Relaxed structures from a DFT study of CH3CH adsorbed on Al/Sc-terminated Al3Sc(111)

They can include metastable forms and reference structures, such as a clean host or a free molecule. Learned potentials proposed many of the starting structures, and made any amorphous part.

A slab (Al48C2H4Sc16), relaxed in rev-vdW-DF2 with the first 32 atoms held:
70
Lattice="11.5808 0 0 -5.7904 10.0292 0 0 0 22.5" pbc="T T F"
Sc 0 0 6
Al 2.895 0 6
Sc 5.79 0 6
Al 8.686 0 6
Al -1.448 2.507 6
Al 1.448 2.507 6
Al 4.343 2.507 6
Al 7.238 2.507 6
Sc -2.895 5.015 6
Al 0 5.015 6
Sc 2.895 5.015 6
Al 5.79 5.015 6
Al -4.343 7.522 6
Al -1.448 7.522 6
Al 1.448 7.522 6
Al 4.343 7.522 6
Al 1.448 0.836 8.364
Al 4.343 0.836 8.364
Al 7.238 0.836 8.364
Al 10.133 0.836 8.364
Sc 0 3.343 8.364
Al 2.895 3.343 8.364
Sc 5.79 3.343 8.364
Al 8.686 3.343 8.364
Al -1.448 5.85 8.364
Al 1.448 5.85 8.364
Al 4.343 5.85 8.364
Al 7.238 5.85 8.364
Sc -2.895 8.358 8.364
Al 0 8.358 8.364
Sc 2.895 8.358 8.364
Al 5.79 8.358 8.364
Al 0.01 1.691 10.734
Al 5.772 1.696 10.737
Sc 0.001 6.705 10.697
Sc 5.784 6.702 10.694
Al 1.461 9.189 10.749
Sc 2.89 1.675 10.753
Sc 8.683 1.677 10.764
Al -1.423 4.164 10.803
Al 1.416 4.175 10.768
Al 4.36 4.175 10.76
Al 7.2 4.162 10.806
Al -2.899 6.69 10.788
Al 2.893 6.74 10.76
Al -4.314 9.171 10.763
Al -1.489 9.169 10.772
Al 4.321 9.185 10.75
Sc 0.001 0.008 13.04
Sc 5.782 0.008 13.04
Sc 2.891 5.033 13.041
Al 2.888 9.97 13.143
Al 4.36 2.535 13.249
Sc 8.682 4.938 13.161
Al 0.038 5.057 13.167
Al 5.732 5.059 13.161
Al -4.328 7.543 13.237
Al -1.462 7.533 13.249
Al 1.43 2.53 13.251
Al 7.123 2.548 13.286
Al -1.337 2.558 13.275
Al 4.33 7.544 13.251
Al 1.458 7.553 13.252
Al -2.903 9.988 13.254
C 8.685 3.168 14.558
H 8.692 2.179 15.052
H -2.91 5.308 15.304
C 8.679 4.237 15.654
H -2.003 4.175 16.288
H 7.784 4.162 16.291

A slab (Al48C2H4Sc16), relaxed in rev-vdW-DF2 with the first 32 atoms held:
70
Lattice="11.5808 0 0 -5.7904 10.0292 0 0 0 22.5" pbc="T T F"
Sc 0 0 6
Al 2.895 0 6
Sc 5.79 0 6
Al 8.686 0 6
Al -1.448 2.507 6
Al 1.448 2.507 6
Al 4.343 2.507 6
Al 7.238 2.507 6
Sc -2.895 5.015 6
Al 0 5.015 6
Sc 2.895 5.015 6
Al 5.79 5.015 6
Al -4.343 7.522 6
Al -1.448 7.522 6
Al 1.448 7.522 6
Al 4.343 7.522 6
Al 1.448 0.836 8.364
Al 4.343 0.836 8.364
Al 7.238 0.836 8.364
Al 10.133 0.836 8.364
Sc 0 3.343 8.364
Al 2.895 3.343 8.364
Sc 5.79 3.343 8.364
Al 8.686 3.343 8.364
Al -1.448 5.85 8.364
Al 1.448 5.85 8.364
Al 4.343 5.85 8.364
Al 7.238 5.85 8.364
Sc -2.895 8.358 8.364
Al 0 8.358 8.364
Sc 2.895 8.358 8.364
Al 5.79 8.358 8.364
Sc 8.69 1.665 10.704
Al 4.346 4.164 10.732
Sc 0.008 6.686 10.703
Sc 5.789 6.687 10.747
Al -4.329 9.198 10.732
Al -0.008 1.718 10.768
Sc 2.893 1.673 10.77
Al 5.793 1.695 10.763
Al -1.446 4.178 10.773
Al 1.403 4.163 10.768
Al 7.191 4.164 10.801
Al -2.906 6.734 10.802
Al 2.892 6.711 10.753
Al -1.467 9.179 10.763
Al 1.487 9.171 10.758
Al 4.32 9.183 10.753
Sc 0.005 0.005 13.037
Sc 2.894 5.008 13.037
Sc 0.015 10.021 13.046
Sc 8.615 5.055 13.117
Al 7.249 2.436 13.186
Al -1.38 7.548 13.186
Al 1.48 7.531 13.247
Al 4.305 7.543 13.151
Al 2.903 9.996 13.247
Al -1.433 2.527 13.254
Al 1.416 2.525 13.275
Al 4.385 2.527 13.269
Al 5.765 4.935 13.274
Al -0.01 4.992 13.253
Al -4.286 7.584 13.274
Al -2.891 9.982 13.269
C 7.144 5.904 14.593
H 8.043 5.387 15.039
H 5.452 6.883 15.617
C 6.382 6.342 15.852
H 6.106 5.47 16.47
H 7.001 7.011 16.476

A slab (Al48C2H4Sc16), relaxed in rev-vdW-DF2 with the first 32 atoms held:
70
Lattice="11.5808 0 0 -5.7904 10.0292 0 0 0 22.5" pbc="T T F"
Sc 0 0 6
Al 2.895 0 6
Sc 5.79 0 6
Al 8.686 0 6
Al -1.448 2.507 6
Al 1.448 2.507 6
Al 4.343 2.507 6
Al 7.238 2.507 6
Sc -2.895 5.015 6
Al 0 5.015 6
Sc 2.895 5.015 6
Al 5.79 5.015 6
Al -4.343 7.522 6
Al -1.448 7.522 6
Al 1.448 7.522 6
Al 4.343 7.522 6
Al 1.448 0.836 8.364
Al 4.343 0.836 8.364
Al 7.238 0.836 8.364
Al 10.133 0.836 8.364
Sc 0 3.343 8.364
Al 2.895 3.343 8.364
Sc 5.79 3.343 8.364
Al 8.686 3.343 8.364
Al -1.448 5.85 8.364
Al 1.448 5.85 8.364
Al 4.343 5.85 8.364
Al 7.238 5.85 8.364
Sc -2.895 8.358 8.364
Al 0 8.358 8.364
Sc 2.895 8.358 8.364
Al 5.79 8.358 8.364
Sc 2.901 1.679 10.719
Sc -0.014 6.685 10.714
Al 2.876 6.706 10.748
Sc 5.78 6.702 10.749
Al -4.335 9.2 10.747
Al 1.448 9.176 10.744
Al 0.006 1.686 10.752
Al 5.797 1.701 10.772
Sc 8.689 1.659 10.751
Al 1.404 4.149 10.77
Al -1.43 4.167 10.755
Al 4.366 4.178 10.77
Al 7.204 4.162 10.776
Al -2.9 6.717 10.758
Al -1.5 9.177 10.772
Al 4.29 9.169 10.773
Sc 2.884 5.008 13.05
Sc -0.011 10.024 13.049
Al -1.397 2.591 13.135
Sc -2.893 5.018 13.055
Al -4.244 7.534 13.131
Sc 5.707 9.985 13.118
Al 1.428 2.517 13.247
Al -0.001 5.001 13.246
Al 1.45 7.53 13.156
Al -2.903 10.007 13.239
Al 8.627 0.061 13.282
Al 4.339 2.514 13.267
Al 7.207 2.513 13.281
Al 5.769 4.975 13.273
Al 4.375 7.436 13.295
Al -1.456 7.529 13.256
C 4.205 9.116 14.572
H 3.38 8.644 15.131
H 0.308 0.171 15.231
C 5.179 9.675 15.618
H 10.483 0.4 16.255
H 5.583 8.874 16.256

A slab (Al48C2H4Sc16), relaxed in rev-vdW-DF2 with the first 32 atoms held:
70
Lattice="11.5808 0 0 -5.7904 10.0292 0 0 0 22.5" pbc="T T F"
Sc 0 0 6
Al 2.895 0 6
Sc 5.79 0 6
Al 8.686 0 6
Al -1.448 2.507 6
Al 1.448 2.507 6
Al 4.343 2.507 6
Al 7.238 2.507 6
Sc -2.895 5.015 6
Al 0 5.015 6
Sc 2.895 5.015 6
Al 5.79 5.015 6
Al -4.343 7.522 6
Al -1.448 7.522 6
Al 1.448 7.522 6
Al 4.343 7.522 6
Al 1.448 0.836 8.364
Al 4.343 0.836 8.364
Al 7.238 0.836 8.364
Al 10.133 0.836 8.364
Sc 0 3.343 8.364
Al 2.895 3.343 8.364
Sc 5.79 3.343 8.364
Al 8.686 3.343 8.364
Al -1.448 5.85 8.364
Al 1.448 5.85 8.364
Al 4.343 5.85 8.364
Al 7.238 5.85 8.364
Sc -2.895 8.358 8.364
Al 0 8.358 8.364
Sc 2.895 8.358 8.364
Al 5.79 8.358 8.364
Al 0.006 1.692 10.746
Sc 2.9 1.678 10.726
Sc -0.01 6.686 10.717
Al 2.877 6.704 10.743
Al -4.33 9.197 10.74
Al 1.446 9.178 10.74
Al 5.796 1.702 10.774
Sc 8.69 1.658 10.755
Al -1.431 4.17 10.754
Al 1.403 4.15 10.772
Al 4.366 4.177 10.772
Al 7.204 4.163 10.778
Al -2.897 6.714 10.758
Sc 5.779 6.704 10.755
Al -1.499 9.176 10.774
Al 4.279 9.163 10.767
Sc 2.883 5.008 13.048
Sc -0.012 10.025 13.049
Al -1.396 2.589 13.138
Sc -2.892 5.018 13.058
Al -4.244 7.535 13.135
Sc 5.702 9.981 13.065
Al 1.462 7.538 13.156
Al 8.623 0.035 13.282
Al 1.423 2.507 13.268
Al 4.342 2.516 13.277
Al 7.212 2.509 13.286
Al 0.002 5.002 13.253
Al 5.769 4.982 13.277
Al 4.345 7.449 13.297
Al -1.452 7.529 13.263
Al -2.914 10.007 13.261
C 4.252 9.147 14.596
H 5.17 9.677 14.986
H 2.619 8.203 15.737
C 3.556 8.753 15.909
H 4.21 8.112 16.523
H 3.31 9.647 16.507
